Relaxed surfaces of FeCo7 (P-6m2)

Miller indices refer to the conventional cell with roughly a = 5.0 Å, c = 4.0 Å. A slab's termination, or an adsorbate's site, needn't be the most stable one. Unless it was free, the lattice is the bulk crystal's, which may come from another functional.

A (20-21) slab (42 Co and 6 Fe atoms, net moment 95.1 μB), relaxed in r2SCAN with the first 16 atoms held:
48
Lattice="4.9444 0 0 2.4722 9.2287 0 0 0 23.949" pbc="T T F"
Co 2.472 3.62 10.865
Fe 4.944 3.621 10.864
Co 3.71 8.236 10.863
Co 6.179 8.236 10.863
Co 2.472 1.148 11.18
Co 4.944 1.143 11.189
Co 3.699 5.765 11.175
Co 6.189 5.765 11.175
Co 1.238 2.628 12.76
Co 3.707 2.628 12.76
Co 2.472 7.241 12.762
Fe 4.944 7.242 12.761
Co 1.227 0.157 13.072
Co 3.717 0.157 13.072
Co 2.472 4.769 13.077
Co 4.944 4.764 13.086
Co 3.062 1.129 7.144
Co 0.568 1.152 7.12
Fe 1.916 5.785 7.073
Co 4.396 5.819 7.157
Co 3.636 8.047 7.204
Co 6.122 8.057 7.161
Co 2.383 3.412 7.275
Co 4.862 3.46 7.277
Fe 4.634 0.025 8.995
Co 2.164 0.055 9.012
Co 3.532 4.657 9.001
Co 6.012 4.683 8.996
Co 1.305 2.258 9.137
Co 3.764 2.259 9.144
Co 2.667 6.863 9.128
Co 5.146 6.907 9.138
Fe 2.363 1.543 14.759
Co 4.85 1.549 14.793
Co 5.937 6.133 14.813
Co 3.987 3.749 14.945
Co 3.456 6.113 14.852
Co 2.663 8.382 14.923
Co 1.524 3.786 14.968
Co 5.132 8.364 14.955
Co 3.82 0.332 16.677
Co 1.343 0.353 16.691
Co 4.992 4.951 16.746
Co 3.099 2.59 16.788
Co 5.596 2.631 16.803
Co 4.297 7.193 16.822
Co 6.77 7.194 16.773
Fe 2.514 4.938 16.898

A (10-10) slab (21 Co and 3 Fe atoms, net moment 46.2 μB), relaxed in r2SCAN with the first 8 atoms held:
24
Lattice="4.0876 0 0 0 4.9444 0 0 0 25.5604" pbc="T T F"
Co 2.044 0 11.362
Co 2.044 2.472 11.352
Co 0 1.238 12.065
Co 0 3.707 12.065
Co 2.044 1.227 13.488
Co 2.044 3.717 13.488
Co 0 0 14.208
Fe 0 2.472 14.207
Co 2.044 0 7.219
Co 2.044 2.472 7.161
Co 0 1.252 7.755
Co 0 3.692 7.755
Co 2.044 1.252 9.213
Co 2.044 3.692 9.213
Fe 0 0 9.905
Co 0 2.472 9.916
Co 2.044 0 15.608
Co 2.044 2.472 15.673
Co 0 1.211 16.352
Co 0 3.734 16.352
Co 2.044 1.227 17.788
Co 2.044 3.718 17.788
Co 0 2.472 18.328
Fe 0 0 18.548

A (0001) slab (21 Co and 3 Fe atoms, net moment 45.7 μB), relaxed in r2SCAN with the first 8 atoms held:
24
Lattice="4.9444 0 0 -2.4722 4.282 0 0 0 24.359" pbc="T T F"
Co 1.245 0.719 11.158
Co 3.699 0.719 11.158
Co 2.472 2.844 11.158
Co 0 2.855 11.158
Fe 0 0 13.201
Co -1.235 2.142 13.201
Co 1.235 2.142 13.201
Co 0 4.28 13.201
Co 1.245 0.719 7.105
Co 3.7 0.719 7.105
Co 2.472 2.845 7.105
Co 0 2.855 7.2
Fe 0 0 9.045
Co 2.472 0.003 9.121
Co 1.238 2.14 9.121
Co 3.706 2.14 9.121
Co 0 2.855 15.148
Co 1.227 0.709 15.269
Co 3.717 0.709 15.269
Co 2.472 2.865 15.269
Co 2.472 0.001 17.209
Co 1.237 2.14 17.209
Co 3.707 2.14 17.209
Fe 0 0 17.466

A (10-13) slab (63 Co and 9 Fe atoms, net moment 138.7 μB), relaxed in r2SCAN with the first 28 atoms held:
72
Lattice="4.9444 0 0 2.4722 13.4807 0 0 0 25.6122" pbc="T T F"
Co 2.472 8.66 10.749
Co 4.944 8.65 10.752
Co 2.472 1.238 10.966
Fe 4.944 1.239 10.965
Co 1.227 6.625 11.396
Co 3.717 6.625 11.396
Co 3.71 12.681 11.614
Co 6.179 12.681 11.614
Co 4.944 4.579 12.047
Co 2.472 4.57 12.05
Co 2.472 10.638 12.264
Fe 4.944 10.64 12.264
Co 1.245 2.544 12.695
Co 3.699 2.544 12.695
Co 3.707 8.6 12.912
Co 6.182 8.6 12.912
Co 2.472 0.499 13.346
Co 4.944 0.489 13.349
Fe 2.472 6.559 13.562
Co 4.944 6.558 13.562
Co 3.699 11.944 13.993
Co 6.189 11.944 13.993
Co 1.235 4.52 14.211
Co 3.71 4.52 14.211
Co 2.472 9.899 14.644
Co 4.944 9.889 14.647
Co 2.472 2.477 14.861
Fe 4.944 2.479 14.86
Fe 4.944 0.132 7.099
Co 4.944 13.351 7.304
Co 1.24 5.414 7.611
Co 3.704 5.414 7.611
Co 3.678 11.433 7.819
Co 6.211 11.433 7.819
Co 2.472 3.339 8.201
Fe 4.944 9.319 8.204
Co 4.944 3.37 8.279
Co 2.472 9.41 8.422
Co 1.26 1.323 8.757
Co 3.685 1.323 8.757
Co 3.7 7.363 8.952
Co 6.189 7.363 8.952
Co 2.472 12.767 9.417
Fe 2.472 5.289 9.639
Co 4.944 12.765 9.555
Co 4.944 5.328 9.676
Co 3.718 10.681 10.074
Co 6.171 10.681 10.074
Co 1.233 3.273 10.335
Co 3.712 3.273 10.335
Co 3.703 7.861 15.315
Co 6.186 7.861 15.315
Co 1.234 0.438 15.517
Co 3.71 0.438 15.517
Co 4.944 5.809 15.886
Co 2.472 5.853 15.963
Co 2.472 11.863 16.094
Fe 4.944 11.875 16.238
Co 1.235 3.801 16.658
Co 3.709 3.801 16.658
Co 3.706 9.764 16.817
Co 6.182 9.764 16.817
Co 2.472 1.755 17.121
Co 4.944 1.798 17.245
Co 4.944 7.753 17.386
Fe 2.472 7.872 17.654
Co 3.719 13.251 17.825
Co 6.17 13.251 17.825
Co 1.237 5.736 17.979
Co 3.707 5.736 17.979
Co 2.472 11.233 18.248
Co 4.944 11.044 18.399

A (30-31) slab (56 Co and 8 Fe atoms, net moment 124.4 μB), relaxed in r2SCAN with the first 24 atoms held:
64
Lattice="4.9444 0 0 2.4722 12.9889 0 0 0 24.249" pbc="T T F"
Co 2.472 3.859 10.441
Fe 4.944 3.859 10.44
Co 1.245 6.026 10.435
Co 3.699 6.026 10.435
Co 2.472 1.459 11.113
Co 4.944 1.456 11.123
Co 3.71 12.283 11.113
Co 6.179 12.283 11.113
Co 2.472 7.718 11.789
Fe 4.944 7.718 11.787
Co 3.699 9.885 11.782
Co 6.189 9.885 11.782
Co 1.238 3.154 12.46
Co 3.707 3.154 12.46
Co 2.472 5.318 12.461
Co 4.944 5.315 12.471
Co 1.227 0.755 13.13
Co 3.717 0.755 13.13
Co 2.472 11.577 13.136
Fe 4.944 11.577 13.135
Co 3.707 7.013 13.808
Co 6.182 7.013 13.808
Co 2.472 9.177 13.809
Co 4.944 9.174 13.818
Co 1.233 0.676 7.161
Co 3.712 0.676 7.161
Co 2.472 2.843 7.152
Co 4.944 2.828 7.194
Fe 2.472 9.047 7.749
Co 3.712 11.305 7.723
Co 6.177 11.305 7.723
Co 4.944 9.075 7.795
Co 1.244 4.55 8.375
Co 3.701 4.55 8.375
Co 2.472 6.692 8.423
Co 4.944 6.746 8.445
Co 1.253 2.163 9.076
Co 3.691 2.163 9.076
Co 4.944 12.945 9.095
Fe 2.472 12.968 9.117
Co 3.703 8.389 9.752
Co 6.186 8.389 9.752
Co 2.472 10.601 9.752
Co 4.944 10.612 9.757
Co 4.944 2.425 14.508
Fe 2.472 2.471 14.483
Co 1.233 4.657 14.494
Co 3.711 4.657 14.494
Co 4.944 0.065 15.125
Co 2.472 0.075 15.171
Co 3.687 10.867 15.176
Co 6.202 10.867 15.176
Fe 2.472 6.357 15.835
Co 3.722 8.452 15.815
Co 6.167 8.452 15.815
Co 4.944 6.257 15.853
Co 2.472 3.896 16.444
Co 4.944 3.885 16.406
Co 1.241 1.646 16.539
Co 3.703 1.646 16.539
Co 4.944 10.154 17.056
Co 3.7 12.296 17.095
Co 6.189 12.296 17.095
Fe 2.472 10.065 17.196

A (30-31) slab (56 Co and 8 Fe atoms, net moment 124.4 μB), relaxed in r2SCAN with the first 24 atoms held:
64
Lattice="4.9444 0 0 2.4722 12.9889 0 0 0 24.2612" pbc="T T F"
Co 2.472 1.459 10.444
Co 3.71 12.283 10.443
Co 6.179 12.283 10.443
Co 4.944 1.456 10.453
Co 2.472 7.718 11.119
Fe 4.944 7.718 11.118
Co 3.699 9.885 11.113
Co 6.189 9.885 11.113
Co 1.238 3.154 11.79
Co 3.707 3.154 11.79
Co 2.472 5.318 11.791
Co 4.944 5.315 11.801
Co 1.227 0.755 12.46
Co 3.717 0.755 12.46
Co 2.472 11.577 12.467
Fe 4.944 11.577 12.465
Co 3.707 7.013 13.138
Co 6.182 7.013 13.138
Co 2.472 9.177 13.139
Co 4.944 9.174 13.149
Fe 2.472 2.447 13.813
Co 4.944 2.447 13.814
Co 1.227 4.614 13.808
Co 3.717 4.614 13.808
Fe 2.472 8.927 7.048
Co 4.944 9.158 7.164
Co 3.687 11.205 7.165
Co 6.202 11.205 7.165
Co 1.233 4.499 7.793
Co 3.711 4.499 7.793
Co 2.472 6.649 7.818
Co 4.944 6.785 7.755
Fe 4.944 0.033 8.41
Co 1.256 2.18 8.408
Co 3.688 2.18 8.408
Co 4.944 12.943 8.368
Co 3.703 8.388 9.091
Co 6.186 8.388 9.091
Co 2.472 10.558 9.075
Co 4.944 10.614 9.135
Co 2.472 3.844 9.769
Fe 4.944 3.803 9.77
Co 1.233 6.017 9.78
Co 3.711 6.017 9.78
Co 2.472 0.101 14.509
Co 4.944 0.097 14.478
Co 3.716 10.877 14.512
Co 6.173 10.877 14.512
Co 4.944 6.253 15.138
Fe 2.472 6.365 15.228
Co 3.729 8.512 15.15
Co 6.16 8.512 15.15
Co 2.472 3.878 15.828
Co 1.243 1.72 15.851
Co 3.702 1.72 15.851
Co 4.944 3.901 15.857
Co 3.696 12.342 16.437
Co 6.193 12.342 16.437
Fe 2.472 10.145 16.487
Co 4.944 10.045 16.595
Co 4.944 7.612 17.029
Co 1.254 5.537 17.106
Co 3.69 5.537 17.106
Co 2.472 7.813 17.146

A (30-32) slab (63 Co and 9 Fe atoms, net moment 140.1 μB), relaxed in r2SCAN with the first 32 atoms held:
72
Lattice="4.9444 0 0 0 14.9572 0 0 0 24.0995" pbc="T T F"
Co 0 6.661 10
Co 2.472 6.655 10.008
Co 0 9.153 10.001
Fe 2.472 9.154 10
Co 1.227 11.241 10.581
Co 3.717 11.241 10.581
Co 1.238 13.732 10.584
Co 3.707 13.732 10.584
Co 0 0.852 11.178
Co 2.472 0.858 11.17
Fe 0 3.351 11.17
Co 2.472 3.35 11.171
Co 1.245 5.438 11.751
Co 3.699 5.438 11.751
Co 1.235 7.929 11.754
Co 3.71 7.929 11.754
Co 0 10.013 12.34
Co 2.472 10.007 12.349
Co 0 12.505 12.342
Fe 2.472 12.506 12.34
Co 1.238 2.126 12.925
Co 3.707 2.126 12.925
Co 1.227 14.593 12.921
Co 3.717 14.593 12.921
Co 0 4.204 13.519
Co 2.472 4.21 13.51
Fe 0 6.703 13.51
Co 2.472 6.702 13.512
Co 1.245 8.79 14.091
Co 3.699 8.79 14.091
Co 1.235 11.28 14.095
Co 3.71 11.28 14.095
Co 1.227 1.241 7.133
Co 3.717 1.241 7.133
Co 1.236 13.817 7.17
Co 3.709 13.817 7.17
Co 2.472 3.406 7.646
Co 0 3.391 7.699
Co 0 5.778 7.699
Fe 2.472 5.86 7.708
Co 1.221 7.978 8.252
Co 3.723 7.978 8.252
Co 1.239 10.381 8.303
Co 3.706 10.381 8.303
Co 0 12.451 8.801
Co 2.472 12.506 8.846
Fe 0 0.001 8.863
Co 2.472 0.008 8.862
Co 1.245 2.127 9.397
Co 3.7 2.127 9.397
Co 1.242 4.566 9.409
Co 3.702 4.566 9.409
Co 0 0.821 14.661
Co 0 13.367 14.685
Co 2.472 13.404 14.672
Fe 2.472 0.958 14.783
Co 1.229 2.99 15.244
Co 3.715 2.99 15.244
Co 1.2 5.445 15.298
Co 3.744 5.445 15.298
Co 2.472 7.432 15.707
Co 0 7.598 15.822
Fe 0 10.012 15.788
Co 2.472 9.907 15.86
Co 1.243 12.126 16.359
Co 3.701 12.126 16.359
Co 1.249 14.51 16.441
Co 3.695 14.51 16.441
Co 0 1.668 16.877
Fe 2.472 4.212 16.91
Co 0 3.999 17.001
Co 2.472 1.788 17.065

A (10-13) slab (63 Co and 9 Fe atoms, net moment 138.9 μB), relaxed in r2SCAN with the first 28 atoms held:
72
Lattice="4.9444 0 0 2.4722 13.4807 0 0 0 25.3948" pbc="T T F"
Co 2.472 9.399 10.534
Fe 4.944 9.4 10.534
Co 1.245 1.305 10.965
Co 3.699 1.305 10.965
Co 3.707 7.361 11.183
Co 6.182 7.361 11.183
Co 2.472 12.73 11.619
Co 4.944 12.74 11.616
Fe 2.472 5.32 11.832
Co 4.944 5.318 11.833
Co 3.699 10.705 12.264
Co 6.189 10.705 12.264
Co 1.235 3.28 12.481
Co 3.71 3.28 12.481
Co 2.472 8.66 12.914
Co 4.944 8.65 12.917
Co 2.472 1.238 13.131
Fe 4.944 1.239 13.131
Co 1.227 6.625 13.562
Co 3.717 6.625 13.562
Co 3.71 12.681 13.78
Co 6.179 12.681 13.78
Co 2.472 4.57 14.216
Co 4.944 4.579 14.213
Co 2.472 10.638 14.43
Fe 4.944 10.64 14.429
Co 1.245 2.544 14.86
Co 3.699 2.544 14.86
Co 1.236 0.09 7.182
Co 3.711 0.089 7.181
Co 1.227 6.09 7.483
Co 3.704 6.089 7.485
Fe 2.47 3.974 7.824
Co 2.472 11.49 7.821
Co 4.944 11.538 7.872
Co 4.942 4.06 8.044
Co 3.699 9.449 8.363
Co 6.189 9.45 8.363
Co 1.229 2.021 8.528
Co 3.711 2.02 8.527
Co 2.471 7.479 9.049
Co 4.944 7.474 8.967
Fe 2.472 13.437 9.214
Co 4.944 13.477 9.269
Co 1.239 5.39 9.654
Co 3.713 5.391 9.656
Co 3.708 11.425 9.905
Co 6.18 11.425 9.905
Co 2.474 3.337 10.288
Co 4.946 3.345 10.376
Co 3.73 8.614 15.121
Co 6.165 8.615 15.122
Co 2.47 0.475 15.424
Co 4.944 0.551 15.514
Co 4.946 6.527 15.656
Fe 2.474 6.544 15.815
Co 3.71 11.958 16.136
Co 6.184 11.959 16.127
Co 1.232 4.411 16.393
Co 3.71 4.411 16.392
Co 2.48 9.869 16.745
Co 2.467 2.395 16.982
Co 4.954 10.07 17.007
Fe 4.939 2.51 17.236
Co 3.716 7.924 17.408
Co 6.184 7.922 17.408
Co 1.21 0.387 17.594
Co 3.711 0.385 17.589
Co 4.946 5.888 17.807
Co 2.474 5.709 17.962
Co 2.453 11.774 18.141
Fe 4.928 12.024 18.46

A (10-12) slab (42 Co and 6 Fe atoms, net moment 93.2 μB), relaxed in r2SCAN with the first 20 atoms held:
48
Lattice="4.9444 0 0 0 9.4895 0 0 0 24.5939" pbc="T T F"
Co 1.238 7.558 10.146
Co 3.707 7.558 10.146
Co 1.245 1.529 10.759
Co 3.699 1.529 10.759
Co 0 5.624 11.069
Fe 2.472 5.625 11.069
Co 0 9.072 11.688
Co 2.472 9.082 11.683
Co 1.235 3.694 11.99
Co 3.71 3.694 11.99
Co 1.227 7.154 12.603
Co 3.717 7.154 12.603
Fe 0 1.761 12.913
Co 2.472 1.759 12.914
Co 0 5.217 13.528
Co 2.472 5.208 13.532
Co 1.238 9.319 13.835
Co 3.707 9.319 13.835
Co 1.245 3.29 14.448
Co 3.699 3.29 14.448
Co 1.239 9.3 7.17
Co 3.705 9.3 7.17
Fe 2.472 3.924 7.393
Co 0 3.817 7.626
Co 0 7.318 8.035
Co 2.472 7.364 8.101
Co 1.261 1.917 8.241
Co 3.683 1.917 8.241
Co 1.221 5.41 8.874
Co 3.724 5.41 8.874
Co 2.472 0 9.238
Fe 0 9.467 9.185
Co 2.472 3.473 9.823
Co 0 3.471 9.92
Co 0 7.37 14.689
Fe 2.472 7.374 14.809
Co 2.472 1.336 15.313
Co 0 1.393 15.385
Co 1.236 5.379 15.696
Co 3.708 5.379 15.696
Co 1.263 8.946 16.347
Co 3.681 8.946 16.347
Co 2.472 3.46 16.527
Fe 0 3.606 16.761
Co 0 6.992 16.923
Co 2.472 6.884 17.083
Co 1.234 1.536 17.405
Co 3.71 1.536 17.405

A (11-20) slab (35 Co and 5 Fe atoms, net moment 76.8 μB), relaxed in r2SCAN with the first 16 atoms held:
40
Lattice="4.0876 0 0 0 8.564 0 0 0 25.2739" pbc="T T F"
Co 0 2.14 10.777
Co 2.044 3.563 10.787
Co 0 6.422 10.78
Co 2.044 7.845 10.769
Fe 0 0 12.014
Co 2.044 1.438 12.014
Co 0 4.284 12.014
Co 2.044 5.709 12.014
Co 2.044 3.563 13.242
Co 0 6.422 13.249
Co 0 2.14 13.252
Co 2.044 7.845 13.259
Co 0 0.002 14.487
Co 2.044 1.427 14.487
Fe 0 4.282 14.487
Co 2.044 5.72 14.487
Fe 0 8.516 7.12
Co 2.044 1.423 7.188
Co 0 4.278 7.195
Co 2.044 5.704 7.219
Co 2.044 3.583 8.229
Co 0 2.088 8.261
Co 0 6.408 8.273
Co 2.044 7.887 8.276
Co 2.044 1.454 9.549
Fe 0 4.261 9.557
Co 2.044 5.726 9.556
Co 0 8.561 9.555
Co 0 2.141 15.715
Co 2.044 3.555 15.75
Co 0 6.395 15.713
Co 2.044 7.849 15.7
Fe 0 8.514 16.944
Co 0 4.286 17.038
Co 2.044 5.747 16.981
Co 2.044 1.435 17.068
Co 0 2.18 18.066
Co 2.044 3.57 18.097
Co 0 6.413 18.097
Co 2.044 7.831 18.105

A (10-11) slab (28 Co and 4 Fe atoms, net moment 62 μB), relaxed in r2SCAN with the first 12 atoms held:
32
Lattice="4.9444 0 0 2.4722 5.9198 0 0 0 24.986" pbc="T T F"
Co 3.71 4.372 10.522
Co 6.179 4.372 10.522
Co 2.472 0.379 11.509
Co 4.944 0.371 11.516
Co 2.472 2.821 12.003
Fe 4.944 2.822 12.001
Co 3.699 4.754 12.983
Co 6.189 4.754 12.983
Co 1.238 1.274 13.479
Co 3.707 1.274 13.479
Co 2.472 3.201 14.465
Co 4.944 3.194 14.472
Co 3.713 5.187 7.166
Co 6.176 5.187 7.166
Co 1.225 1.577 7.642
Co 3.72 1.577 7.642
Co 2.472 3.51 8.483
Co 4.944 3.568 8.541
Co 2.472 0.029 9.094
Fe 2.472 5.91 9.078
Co 1.246 1.978 9.993
Co 3.699 1.978 9.993
Co 2.472 5.569 14.935
Fe 4.944 5.671 15.061
Co 1.23 1.653 15.909
Co 3.714 1.653 15.909
Co 3.751 4.029 16.492
Co 6.138 4.029 16.492
Co 2.472 5.868 17.231
Co 2.472 0.169 17.474
Co 4.944 2.245 17.831
Fe 2.472 2.548 17.84
